Relaxed structures from a DFT study of B on C's site at the Si core of the basal 30° Shockley partial in SiC (P63mc)

They can include metastable forms and reference structures, such as a clean host or a free molecule. Learned potentials proposed many of the starting structures, and made any amorphous part.

The defect in the dipole's cell (BC447Si448, net moment 1 μB), relaxed in r2SCAN:
896
Lattice="19.1785 -20.1684 -0.681 18.2296 20.1684 0.7312 0 0 12.3107" pbc="T T T"
Si 11.869 0.265 0.046
Si 20.814 -2.199 0.127
C 15.395 -0.33 0.085
C 17.271 -17.956 0.194
Si 20.835 -17.333 0.197
C 20.887 -15.443 0.25
C 20.896 -5.353 0.239
Si 19.104 -4.729 0.226
C 19.049 -2.833 0.155
C 24.399 -2.799 0.155
Si 15.49 -2.219 0.191
Si 26.157 -2.097 0.156
C 15.553 -15.433 0.286
Si 19.114 -14.809 0.261
C 19.141 -12.913 0.291
C 24.501 -12.929 0.314
Si 15.585 -12.287 0.325
Si 20.925 -12.29 0.291
C 15.593 -10.403 0.324
C 20.931 -10.399 0.301
Si 17.369 -9.771 0.301
Si 22.713 -9.764 0.322
C 17.362 -7.879 0.283
C 22.705 -7.862 0.315
Si 15.582 -7.26 0.297
Si 20.918 -7.244 0.281
C 15.562 -5.375 0.27
C 26.267 -5.33 0.345
Si 13.781 -4.755 0.31
Si 24.471 -4.698 0.269
C 13.741 -2.863 0.275
Si 10.25 -2.318 0.337
C 13.806 -12.901 0.364
C 10.257 -10.39 0.427
C 26.287 -10.408 0.383
Si 12.037 -9.773 0.375
C 12.033 -7.892 0.356
Si 10.253 -7.285 0.417
Si 26.278 -7.226 0.386
C 10.249 -5.413 0.421
Si 28.07 -9.773 0.451
C 28.065 -7.863 0.479
Si 8.479 -4.785 0.496
C 8.486 -2.906 0.535
C 31.673 -5.351 0.602
Si 29.89 -4.702 0.556
C 29.947 -2.803 0.612
Si 8.667 0.247 0.592
C 3.22 -2.845 0.667
Si 4.998 -2.222 0.651
Si 31.762 -2.187 0.7
C 5.074 -0.328 0.749
C 31.886 -0.294 0.842
Si 3.326 0.312 0.778
Si 35.423 0.322 0.841
Si 30.152 0.358 0.915
C 3.425 2.202 0.874
Si 7.05 2.786 0.938
C 8.848 2.114 0.989
C 30.207 2.253 1.024
Si 33.741 2.847 0.963
C 7.09 4.683 0.996
Si 5.303 5.337 0.965
Si 7.111 7.857 1.04
Si 28.482 2.974 1.141
Si 10.698 5.295 1.122
Si 32.019 5.378 1.069
C 10.69 7.21 1.124
C 28.491 4.83 1.163
Si 26.71 5.422 1.239
C 26.708 7.299 1.231
Si 12.473 7.851 1.206
Si 28.488 7.906 1.172
C 12.465 9.75 1.216
Si 24.926 10.4 1.227
C 24.929 12.281 1.223
C 24.997 2.259 1.314
C 12.498 4.683 1.258
C 23.182 4.755 1.32
Si 16.077 5.349 1.327
Si 21.404 5.374 1.341
C 16.052 7.246 1.284
C 21.384 7.266 1.309
Si 17.828 7.876 1.304
Si 23.154 7.898 1.283
C 17.818 9.765 1.293
C 23.149 9.777 1.265
Si 14.249 10.389 1.263
Si 19.597 10.399 1.292
C 14.254 12.29 1.284
C 19.604 12.293 1.3
Si 12.472 12.921 1.252
Si 17.828 12.915 1.31
Si 23.158 12.909 1.27
C 17.853 14.805 1.341
C 23.174 14.792 1.301
Si 16.082 15.438 1.342
Si 21.41 15.431 1.338
Si 25.071 0.362 1.426
C 14.341 2.189 1.421
C 19.706 2.216 1.425
Si 12.524 2.785 1.353
Si 17.917 2.837 1.425
Si 23.222 2.868 1.369
C 17.865 4.726 1.357
C 16.134 17.334 1.404
Si 17.924 17.964 1.42
C 23.342 -0.295 1.52
Si 19.806 0.321 1.531
C 18.004 19.859 1.498
C 18.058 -0.321 1.572
Si 14.452 0.298 1.599
C 19.932 -17.959 1.722
Si 18.168 -17.328 1.741
C 16.393 -2.846 1.73
C 21.727 -2.822 1.69
B 27.256 -2.711 1.733
Si 18.149 -2.21 1.683
Si 23.498 -2.18 1.675
C 12.663 -0.352 1.693
C 18.216 -15.439 1.794
Si 16.447 -14.804 1.825
Si 21.792 -14.816 1.798
C 21.818 -12.917 1.828
Si 18.252 -12.289 1.834
C 18.26 -10.401 1.839
Si 20.038 -9.768 1.837
C 14.694 -7.88 1.846
C 20.03 -7.872 1.822
Si 18.247 -7.253 1.814
C 18.225 -5.364 1.778
C 23.581 -5.334 1.815
Si 16.441 -4.739 1.791
Si 21.782 -4.718 1.771
Si 12.828 -2.234 1.806
C 16.471 -12.912 1.855
Si 12.924 -12.273 1.914
Si 23.606 -12.296 1.85
C 12.928 -10.396 1.906
C 23.608 -10.4 1.868
Si 14.702 -9.77 1.866
Si 25.392 -9.766 1.913
C 25.385 -7.856 1.92
Si 12.913 -7.266 1.882
Si 23.598 -7.232 1.858
C 12.894 -5.379 1.866
Si 11.113 -4.758 1.943
Si 27.189 -4.7 1.902
Si 9.364 -9.774 1.974
C 9.362 -7.898 1.961
Si 7.589 -7.276 2.022
Si 28.971 -7.239 2.038
C 7.598 -5.4 2.045
C 11.067 -2.832 1.95
C 28.99 -5.348 2.061
Si 5.838 -4.75 2.106
Si 7.665 -2.259 2.117
Si 32.583 -4.723 2.165
C 5.876 -2.856 2.164
C 32.637 -2.823 2.237
Si 2.349 -2.209 2.217
Si 29.105 -2.11 2.2
C 7.826 -0.368 2.195
Si 34.436 -2.2 2.272
C 2.421 -0.314 2.295
Si 0.668 0.319 2.318
Si 6.025 0.287 2.278
C 34.525 -0.305 2.37
Si 32.768 0.332 2.409
Si 27.648 0.542 2.35
C 6.125 2.174 2.445
Si 4.344 2.819 2.43
C 29.31 -0.251 2.474
C 32.848 2.222 2.499
C 4.394 4.712 2.488
Si 9.781 2.726 2.619
Si 31.096 2.867 2.568
C 9.791 4.644 2.625
C 31.127 4.755 2.615
Si 8.001 5.307 2.559
C 8.008 7.219 2.585
C 27.622 2.367 2.703
Si 29.371 5.421 2.694
C 29.377 7.298 2.703
Si 9.793 7.846 2.653
C 9.788 9.751 2.68
Si 11.572 10.386 2.747
Si 25.854 2.92 2.822
C 25.828 4.793 2.797
Si 13.395 5.328 2.799
Si 24.055 5.398 2.843
C 13.376 7.229 2.761
C 18.721 7.255 2.85
C 24.043 7.283 2.82
Si 15.154 7.865 2.811
Si 20.493 7.885 2.845
Si 25.818 7.905 2.776
C 15.144 9.758 2.808
C 20.486 9.771 2.83
C 25.815 9.778 2.758
Si 16.925 10.394 2.83
Si 22.262 10.403 2.809
C 11.575 12.29 2.775
C 16.932 12.291 2.844
C 22.268 12.291 2.811
Si 15.153 12.915 2.833
Si 20.495 12.915 2.84
C 11.607 2.135 2.896
C 22.356 2.231 2.927
Si 15.239 2.824 2.949
Si 20.576 2.848 2.95
C 15.191 4.713 2.867
C 20.527 4.737 2.892
Si 18.745 5.361 2.889
C 15.18 14.808 2.866
C 20.517 14.801 2.871
Si 18.75 15.436 2.89
C 18.796 17.33 2.948
C 26.056 -0.234 2.99
Si 22.445 0.337 3.04
C 17.037 2.206 2.973
C 15.403 -0.334 3.13
C 20.699 -0.311 3.089
Si 17.149 0.311 3.086
C 19.049 -2.834 3.236
Si 20.813 -2.198 3.208
C 17.272 -17.956 3.271
Si 20.837 -17.333 3.272
C 20.888 -15.443 3.327
Si 19.114 -14.809 3.338
C 15.562 -5.376 3.344
C 20.895 -5.354 3.317
Si 19.104 -4.729 3.305
C 13.742 -2.867 3.331
C 24.451 -2.789 3.253
Si 15.491 -2.222 3.256
Si 26.225 -2.093 3.316
Si 11.791 0.254 3.294
C 15.554 -15.432 3.364
C 13.807 -12.901 3.442
C 19.141 -12.914 3.368
C 24.499 -12.926 3.391
Si 15.586 -12.287 3.401
Si 20.925 -12.291 3.368
C 15.593 -10.403 3.399
C 20.931 -10.399 3.379
Si 17.369 -9.772 3.378
Si 22.713 -9.765 3.4
C 12.033 -7.892 3.433
C 17.362 -7.879 3.359
C 22.705 -7.864 3.393
Si 15.582 -7.261 3.374
Si 20.918 -7.245 3.36
C 26.277 -5.327 3.444
Si 13.783 -4.758 3.383
Si 24.483 -4.697 3.351
C 10.257 -10.388 3.505
C 26.287 -10.408 3.462
Si 12.037 -9.773 3.451
Si 28.071 -9.774 3.53
Si 10.253 -7.286 3.485
Si 26.282 -7.227 3.473
C 10.248 -5.416 3.491
C 28.067 -7.865 3.558
Si 8.476 -4.79 3.584
Si 29.898 -4.701 3.628
C 8.474 -2.917 3.646
Si 10.229 -2.317 3.597
C 31.677 -5.352 3.68
C 3.221 -2.844 3.739
C 29.971 -2.8 3.722
Si 5 -2.222 3.72
Si 31.768 -2.184 3.795
C 5.083 -0.327 3.793
Si 3.329 0.311 3.836
Si 8.594 0.262 3.841
C 31.875 -0.289 3.945
Si 35.426 0.322 3.92
C 3.428 2.201 3.949
Si 30.123 0.372 4.019
Si 7.036 2.802 4.023
Si 33.742 2.848 4.042
Si 5.299 5.341 4.043
C 8.812 2.138 4.085
C 30.213 2.254 4.117
C 7.082 4.694 4.075
Si 32.02 5.378 4.148
Si 7.111 7.857 4.118
C 10.218 -0.507 4.159
Si 28.477 2.929 4.228
C 28.487 4.805 4.244
Si 10.7 5.295 4.197
C 10.691 7.209 4.201
Si 28.487 7.908 4.25
C 12.503 4.687 4.33
Si 26.713 5.417 4.317
C 26.71 7.296 4.308
Si 12.473 7.85 4.284
C 12.466 9.75 4.296
C 23.15 9.777 4.343
Si 14.249 10.388 4.341
Si 24.926 10.401 4.304
C 24.929 12.282 4.299
Si 12.474 12.92 4.328
Si 23.159 12.909 4.345
C 24.998 2.266 4.388
Si 12.537 2.795 4.425
Si 23.223 2.868 4.443
C 17.864 4.725 4.435
C 23.182 4.756 4.397
Si 16.076 5.348 4.405
Si 21.404 5.374 4.418
C 16.052 7.245 4.362
C 21.384 7.266 4.386
Si 17.827 7.876 4.382
Si 23.154 7.898 4.36
C 17.818 9.765 4.371
Si 19.597 10.399 4.37
C 14.255 12.289 4.362
C 19.604 12.292 4.378
Si 17.828 12.915 4.388
C 17.854 14.804 4.42
C 23.174 14.792 4.374
Si 16.083 15.438 4.42
Si 21.41 15.431 4.413
Si 25.109 0.377 4.5
C 14.357 2.191 4.493
C 19.703 2.216 4.504
Si 17.914 2.835 4.503
C 16.136 17.334 4.483
Si 17.925 17.964 4.498
C 23.363 -0.289 4.581
Si 19.795 0.32 4.61
C 18.006 19.859 4.577
C 12.847 -0.367 4.749
C 18.04 -0.32 4.652
Si 14.536 0.297 4.661
C 19.935 -17.96 4.799
Si 18.169 -17.329 4.819
Si 21.783 -4.718 4.847
C 16.382 -2.842 4.809
C 21.733 -2.821 4.764
Si 18.141 -2.209 4.761
Si 23.503 -2.173 4.759
C 18.216 -15.439 4.872
Si 16.447 -14.804 4.903
Si 21.789 -14.812 4.876
C 16.471 -12.911 4.933
C 21.817 -12.915 4.906
Si 18.252 -12.289 4.912
Si 23.605 -12.296 4.929
C 18.259 -10.401 4.916
C 23.608 -10.4 4.946
Si 14.707 -9.776 4.944
Si 20.038 -9.768 4.915
C 14.705 -7.893 4.923
C 20.028 -7.872 4.9
Si 18.245 -7.253 4.892
Si 23.597 -7.234 4.935
C 12.927 -5.418 4.943
C 18.221 -5.364 4.855
C 23.582 -5.337 4.89
Si 16.435 -4.737 4.869
C 27.205 -2.735 4.902
Si 12.873 -2.261 4.88
Si 12.925 -12.273 4.991
C 12.929 -10.395 4.984
Si 25.392 -9.766 4.993
C 9.365 -7.89 5.04
C 25.385 -7.857 5.001
Si 12.93 -7.286 4.96
Si 11.154 -4.838 5.017
Si 27.19 -4.666 4.979
C 11.167 -3.008 5.019
Si 9.366 -9.77 5.053
Si 7.588 -7.277 5.101
Si 28.965 -7.228 5.113
C 7.59 -5.405 5.125
C 28.975 -5.322 5.133
Si 5.829 -4.756 5.184
Si 32.587 -4.724 5.243
C 5.843 -2.87 5.244
Si 7.602 -2.251 5.199
Si 29.036 -2.144 5.236
C 32.651 -2.829 5.318
Si 2.356 -2.209 5.295
C 7.615 -0.358 5.296
Si 34.442 -2.201 5.352
C 2.439 -0.314 5.371
C 34.534 -0.305 5.447
Si 0.677 0.318 5.396
Si 5.929 0.303 5.369
C 29.17 -0.257 5.52
Si 32.783 0.334 5.48
C 6.101 2.188 5.525
Si 4.334 2.831 5.511
C 32.852 2.224 5.578
Si 31.101 2.871 5.646
C 4.388 4.719 5.566
Si 8.003 5.308 5.636
Si 9.8 2.739 5.687
C 9.797 4.651 5.702
C 31.129 4.757 5.694
C 8.008 7.219 5.663
Si 9.793 7.846 5.731
C 27.592 2.375 5.778
Si 29.373 5.423 5.763
C 13.374 7.227 5.84
C 29.378 7.298 5.777
C 9.788 9.751 5.759
C 25.816 9.781 5.835
Si 11.57 10.39 5.825
C 10.244 -0.516 5.899
Si 25.838 2.932 5.898
C 15.189 4.712 5.948
C 25.822 4.801 5.876
Si 13.393 5.325 5.88
Si 24.051 5.402 5.921
C 18.721 7.255 5.927
C 24.042 7.286 5.897
Si 15.154 7.864 5.889
Si 20.494 7.885 5.923
Si 25.818 7.906 5.853
C 15.144 9.758 5.886
C 20.486 9.771 5.907
Si 16.926 10.393 5.907
Si 22.262 10.403 5.887
C 11.57 12.298 5.852
C 16.933 12.29 5.922
C 22.269 12.292 5.889
Si 15.154 12.914 5.911
Si 20.496 12.915 5.917
C 15.182 14.806 5.944
C 20.519 14.802 5.949
C 25.95 -0.283 6.043
C 11.638 2.153 5.955
C 22.359 2.231 6.003
Si 15.235 2.823 6.029
Si 20.577 2.848 6.026
C 20.528 4.736 5.969
Si 18.746 5.361 5.966
Si 18.751 15.436 5.968
C 18.8 17.331 6.027
Si 22.454 0.337 6.109
Si 27.594 0.556 6.141
C 17.034 2.206 6.055
C 15.394 -0.33 6.24
C 20.705 -0.311 6.16
Si 11.868 0.265 6.201
Si 17.143 0.312 6.183
C 19.05 -2.834 6.31
C 24.431 -2.8 6.333
Si 15.49 -2.219 6.346
Si 20.815 -2.199 6.284
C 17.272 -17.956 6.35
Si 20.836 -17.333 6.352
C 15.554 -15.433 6.443
C 20.887 -15.442 6.405
Si 19.114 -14.809 6.416
C 19.141 -12.913 6.446
Si 20.925 -12.29 6.446
C 17.361 -7.879 6.438
Si 20.917 -7.245 6.437
C 15.561 -5.375 6.425
C 20.895 -5.354 6.393
Si 19.104 -4.729 6.381
Si 24.472 -4.699 6.429
C 13.741 -2.863 6.43
Si 26.205 -2.134 6.353
C 13.806 -12.901 6.52
C 24.501 -12.928 6.469
Si 15.585 -12.287 6.48
C 15.592 -10.403 6.48
C 20.931 -10.399 6.457
C 26.288 -10.407 6.54
Si 12.037 -9.773 6.531
Si 17.369 -9.772 6.456
Si 22.713 -9.764 6.478
C 12.033 -7.891 6.511
C 22.704 -7.863 6.471
Si 15.582 -7.26 6.452
Si 26.283 -7.216 6.547
C 26.28 -5.302 6.513
Si 13.781 -4.756 6.465
Si 10.249 -2.318 6.492
C 10.257 -10.389 6.582
Si 28.071 -9.77 6.607
C 28.066 -7.857 6.634
Si 10.253 -7.285 6.572
C 10.249 -5.413 6.576
Si 8.479 -4.785 6.651
Si 29.896 -4.699 6.704
C 8.486 -2.906 6.691
Si 8.667 0.247 6.747
C 31.674 -5.35 6.757
C 3.22 -2.845 6.823
C 29.944 -2.801 6.771
Si 4.998 -2.222 6.807
Si 31.759 -2.191 6.855
C 5.074 -0.328 6.905
Si 3.326 0.312 6.934
C 31.884 -0.295 6.999
Si 35.425 0.322 6.998
C 3.426 2.202 7.03
Si 30.146 0.347 7.072
C 8.848 2.114 7.145
Si 7.05 2.786 7.094
Si 33.742 2.847 7.121
Si 5.303 5.337 7.12
C 30.204 2.245 7.184
C 7.09 4.683 7.152
Si 32.019 5.378 7.227
Si 7.112 7.858 7.196
Si 28.481 2.974 7.298
C 28.491 4.829 7.318
Si 10.698 5.295 7.278
C 10.69 7.21 7.28
Si 28.488 7.906 7.327
C 12.498 4.683 7.414
Si 26.711 5.424 7.394
C 16.052 7.246 7.439
C 26.709 7.3 7.386
Si 12.473 7.852 7.362
Si 23.154 7.898 7.439
C 12.465 9.752 7.373
C 17.818 9.765 7.448
C 23.149 9.777 7.421
Si 14.249 10.389 7.418
Si 19.597 10.399 7.448
Si 24.926 10.4 7.382
C 14.253 12.29 7.439
C 24.929 12.281 7.378
Si 12.472 12.922 7.406
Si 23.159 12.909 7.425
C 24.997 2.255 7.467
Si 12.524 2.785 7.509
Si 23.222 2.867 7.523
C 17.865 4.726 7.512
C 23.182 4.755 7.475
Si 16.077 5.35 7.482
Si 21.404 5.374 7.496
C 21.384 7.266 7.464
Si 17.828 7.876 7.459
C 19.604 12.292 7.456
Si 17.828 12.915 7.465
C 17.854 14.804 7.497
C 23.174 14.792 7.457
Si 16.083 15.438 7.498
Si 21.41 15.431 7.494
Si 25.07 0.356 7.587
C 14.341 2.189 7.576
C 19.705 2.216 7.58
Si 17.917 2.837 7.58
C 16.137 17.333 7.563
Si 17.926 17.964 7.577
C 18.056 -0.321 7.726
C 23.339 -0.296 7.674
Si 19.803 0.321 7.685
C 18.006 19.859 7.654
C 21.726 -2.823 7.844
Si 18.147 -2.21 7.837
Si 23.496 -2.181 7.837
C 12.663 -0.352 7.848
Si 14.452 0.298 7.754
C 19.932 -17.959 7.877
Si 18.169 -17.328 7.897
C 18.216 -15.439 7.95
C 18.224 -5.365 7.932
Si 16.44 -4.739 7.945
Si 21.78 -4.719 7.926
C 16.391 -2.846 7.884
Si 16.448 -14.804 7.98
Si 21.793 -14.816 7.953
C 16.472 -12.912 8.01
C 21.819 -12.917 7.983
Si 18.252 -12.289 7.99
Si 23.606 -12.295 8.005
C 18.259 -10.401 7.994
C 23.609 -10.398 8.023
Si 14.702 -9.77 8.021
Si 20.038 -9.768 7.992
C 14.694 -7.88 8.001
C 20.029 -7.872 7.977
Si 12.913 -7.266 8.038
Si 18.247 -7.253 7.969
Si 23.596 -7.233 8.014
C 12.894 -5.379 8.021
C 23.579 -5.336 7.969
C 27.206 -2.721 7.965
Si 12.828 -2.234 7.962
Si 12.924 -12.273 8.069
C 12.928 -10.396 8.061
Si 9.364 -9.773 8.13
Si 25.393 -9.763 8.068
C 9.362 -7.898 8.117
C 25.386 -7.851 8.074
Si 11.113 -4.758 8.098
Si 27.189 -4.657 8.059
C 11.067 -2.832 8.105
Si 7.589 -7.276 8.177
Si 28.964 -7.224 8.192
C 7.598 -5.4 8.2
C 28.975 -5.318 8.211
Si 5.838 -4.75 8.261
Si 32.581 -4.722 8.321
C 5.876 -2.856 8.32
Si 7.665 -2.259 8.273
Si 29.052 -2.158 8.308
C 32.634 -2.825 8.392
Si 2.349 -2.209 8.373
Si 34.434 -2.201 8.428
C 7.826 -0.368 8.351
Si 6.026 0.287 8.433
C 2.421 -0.314 8.451
C 34.523 -0.305 8.525
Si 0.669 0.319 8.474
Si 27.633 0.552 8.503
C 29.272 -0.291 8.615
Si 32.765 0.331 8.563
C 6.126 2.174 8.601
Si 4.344 2.819 8.586
C 4.394 4.712 8.643
C 32.847 2.221 8.654
Si 31.094 2.863 8.725
Si 8.001 5.307 8.715
C 8.008 7.219 8.74
Si 9.781 2.726 8.775
C 9.791 4.644 8.781
C 31.126 4.752 8.771
Si 29.371 5.419 8.85
Si 9.793 7.848 8.809
C 9.787 9.754 8.836
C 27.619 2.371 8.861
C 13.375 7.23 8.916
C 29.377 7.297 8.859
Si 25.818 7.905 8.931
C 25.815 9.778 8.913
Si 11.569 10.392 8.902
C 11.569 12.3 8.93
Si 25.851 2.924 8.976
C 15.191 4.713 9.022
C 20.526 4.737 9.047
C 25.828 4.796 8.95
Si 13.395 5.329 8.955
Si 18.745 5.362 9.044
Si 24.054 5.4 8.998
C 18.721 7.256 9.005
C 24.043 7.284 8.975
Si 15.154 7.866 8.966
Si 20.493 7.885 9.001
C 15.144 9.759 8.963
C 20.486 9.771 8.985
Si 16.925 10.394 8.985
Si 22.262 10.403 8.965
C 16.932 12.291 8.999
C 22.268 12.291 8.967
Si 15.152 12.915 8.988
Si 20.496 12.915 8.995
C 15.178 14.808 9.021
C 20.517 14.801 9.027
Si 18.75 15.436 9.046
C 26.047 -0.243 9.136
C 11.607 2.135 9.051
C 17.037 2.206 9.129
C 22.353 2.232 9.08
Si 15.239 2.824 9.104
Si 20.575 2.849 9.104
C 18.797 17.329 9.105
C 20.693 -0.311 9.241
Si 17.148 0.311 9.241
Si 22.438 0.337 9.193
C 15.403 -0.334 9.285
C 17.271 -17.956 9.426
Si 20.837 -17.333 9.428
C 19.044 -2.834 9.389
C 24.441 -2.787 9.406
Si 15.491 -2.222 9.411
Si 20.806 -2.199 9.361
Si 26.226 -2.115 9.423
Si 11.792 0.254 9.45
C 15.554 -15.432 9.519
C 20.888 -15.443 9.482
Si 19.114 -14.809 9.493
C 19.141 -12.914 9.524
C 24.499 -12.925 9.546
Si 20.925 -12.291 9.524
C 20.931 -10.399 9.534
Si 17.369 -9.772 9.533
C 17.362 -7.879 9.514
C 22.703 -7.865 9.547
Si 15.582 -7.261 9.53
Si 20.916 -7.245 9.514
C 15.562 -5.376 9.5
C 20.893 -5.355 9.471
Si 13.782 -4.758 9.538
Si 19.102 -4.729 9.46
Si 24.476 -4.691 9.506
C 13.742 -2.867 9.487
C 13.807 -12.901 9.597
Si 15.586 -12.287 9.556
C 15.593 -10.403 9.554
C 26.288 -10.408 9.616
Si 12.037 -9.773 9.607
Si 22.713 -9.766 9.555
C 12.033 -7.892 9.588
Si 10.253 -7.286 9.64
Si 26.282 -7.214 9.623
C 10.248 -5.416 9.647
C 26.279 -5.301 9.587
C 10.256 -10.388 9.66
Si 28.07 -9.77 9.685
C 28.066 -7.856 9.711
Si 8.476 -4.79 9.74
C 31.671 -5.35 9.835
Si 29.89 -4.699 9.789
C 8.474 -2.917 9.801
Si 10.229 -2.317 9.753
C 3.221 -2.844 9.895
C 29.933 -2.802 9.86
Si 5 -2.222 9.876
Si 31.747 -2.186 9.938
C 5.083 -0.327 9.948
Si 3.33 0.312 9.991
Si 8.594 0.262 9.996
C 31.861 -0.292 10.094
Si 35.425 0.322 10.074
C 3.428 2.201 10.104
Si 30.102 0.352 10.167
C 8.812 2.138 10.241
Si 7.036 2.802 10.179
Si 33.742 2.848 10.196
C 7.082 4.694 10.231
Si 5.3 5.342 10.198
C 10.218 -0.507 10.314
C 30.206 2.242 10.267
Si 32.02 5.378 10.302
Si 7.111 7.857 10.273
Si 28.474 2.927 10.386
C 28.486 4.803 10.4
Si 10.7 5.296 10.352
C 10.691 7.21 10.356
Si 12.473 7.852 10.439
Si 28.487 7.908 10.405
C 24.993 2.274 10.536
C 12.503 4.687 10.485
Si 26.712 5.417 10.473
C 16.052 7.245 10.517
C 21.383 7.267 10.541
C 26.71 7.296 10.464
Si 17.827 7.876 10.537
Si 23.153 7.898 10.516
C 12.465 9.753 10.45
C 17.818 9.765 10.526
C 23.15 9.777 10.498
Si 14.248 10.39 10.496
Si 19.596 10.399 10.526
Si 24.927 10.401 10.46
C 14.252 12.291 10.517
C 19.603 12.292 10.534
C 24.929 12.282 10.455
Si 12.471 12.923 10.485
Si 17.828 12.915 10.543
Si 23.159 12.909 10.501
C 23.174 14.792 10.529
Si 25.097 0.387 10.636
C 14.357 2.191 10.649
Si 12.537 2.795 10.58
Si 23.221 2.872 10.597
C 17.864 4.725 10.591
C 23.18 4.758 10.552
Si 16.076 5.348 10.56
Si 21.403 5.376 10.573
C 17.853 14.805 10.575
Si 16.081 15.438 10.575
Si 21.411 15.431 10.569
C 16.134 17.333 10.638
C 23.352 -0.286 10.729
C 19.703 2.216 10.659
Si 17.914 2.836 10.659
Si 17.924 17.964 10.654
C 18.005 19.859 10.732
C 18.04 -0.32 10.808
Si 14.536 0.297 10.816
Si 19.795 0.32 10.765
C 21.72 -2.82 10.913
Si 18.141 -2.209 10.916
Si 23.486 -2.174 10.901
C 12.847 -0.367 10.905
C 19.935 -17.96 10.955
Si 18.169 -17.329 10.974
C 18.216 -15.439 11.027
Si 21.789 -14.812 11.032
Si 18.245 -7.252 11.048
C 18.221 -5.364 11.011
C 23.578 -5.338 11.042
Si 16.435 -4.737 11.024
Si 21.78 -4.717 11.001
C 16.381 -2.842 10.964
C 27.188 -2.728 11.028
Si 12.873 -2.261 11.035
Si 16.447 -14.804 11.058
C 16.471 -12.911 11.088
C 21.816 -12.915 11.061
Si 12.925 -12.273 11.146
Si 18.252 -12.289 11.067
Si 23.605 -12.296 11.084
C 12.929 -10.395 11.139
C 18.259 -10.401 11.072
C 23.608 -10.4 11.101
Si 14.707 -9.776 11.099
Si 20.038 -9.768 11.07
Si 25.392 -9.766 11.144
C 14.705 -7.893 11.079
C 20.029 -7.872 11.055
C 25.383 -7.859 11.147
Si 12.93 -7.286 11.115
Si 23.596 -7.234 11.088
C 12.928 -5.418 11.099
Si 27.179 -4.659 11.141
Si 9.366 -9.77 11.208
C 9.365 -7.89 11.195
Si 11.154 -4.837 11.172
C 11.167 -3.008 11.175
Si 7.588 -7.277 11.256
Si 28.962 -7.225 11.272
C 7.59 -5.405 11.281
C 28.969 -5.319 11.292
Si 5.829 -4.756 11.339
Si 32.582 -4.724 11.397
C 5.844 -2.87 11.399
Si 7.602 -2.251 11.354
Si 29.012 -2.147 11.393
C 32.638 -2.828 11.465
Si 2.356 -2.209 11.451
Si 34.437 -2.2 11.503
C 7.615 -0.358 11.451
C 2.439 -0.314 11.527
Si 5.929 0.303 11.524
C 34.53 -0.305 11.599
Si 0.677 0.318 11.551
Si 32.777 0.333 11.629
C 29.163 -0.261 11.679
C 6.101 2.188 11.681
C 32.85 2.223 11.73
Si 4.334 2.831 11.666
C 4.388 4.719 11.721
Si 9.8 2.739 11.842
Si 31.099 2.869 11.795
C 31.129 4.756 11.846
Si 8.003 5.309 11.792
C 8.008 7.219 11.818
C 27.592 2.369 11.937
C 9.797 4.651 11.857
Si 29.372 5.423 11.918
C 29.378 7.299 11.932
Si 9.793 7.847 11.886
C 9.787 9.752 11.913
C 25.822 4.799 12.031
Si 13.393 5.325 12.035
C 13.374 7.227 11.994
Si 15.153 7.865 12.044
Si 25.818 7.906 12.008
C 15.144 9.758 12.04
C 25.816 9.78 11.991
Si 11.569 10.391 11.98
Si 22.262 10.403 12.042
C 11.568 12.3 12.008
C 22.269 12.292 12.044
C 10.244 -0.516 12.054
C 11.638 2.153 12.11
Si 25.837 2.929 12.051
C 15.189 4.712 12.103
C 20.528 4.737 12.124
Si 18.746 5.361 12.121
Si 24.051 5.402 12.076
C 18.721 7.256 12.082
C 24.042 7.286 12.053
Si 20.493 7.886 12.078
C 20.486 9.771 12.063
Si 16.925 10.394 12.063
C 16.932 12.291 12.077
Si 15.153 12.915 12.066
Si 20.496 12.915 12.073
C 15.179 14.807 12.099
C 20.519 14.803 12.104
Si 18.751 15.436 12.123
C 25.924 -0.251 12.172
C 17.035 2.206 12.211
C 22.36 2.233 12.158
Si 15.235 2.823 12.185
Si 20.578 2.848 12.182
C 18.8 17.331 12.182
C 20.705 -0.31 12.316
Si 17.145 0.311 12.339
Si 22.455 0.337 12.261
Si 27.584 0.545 12.296
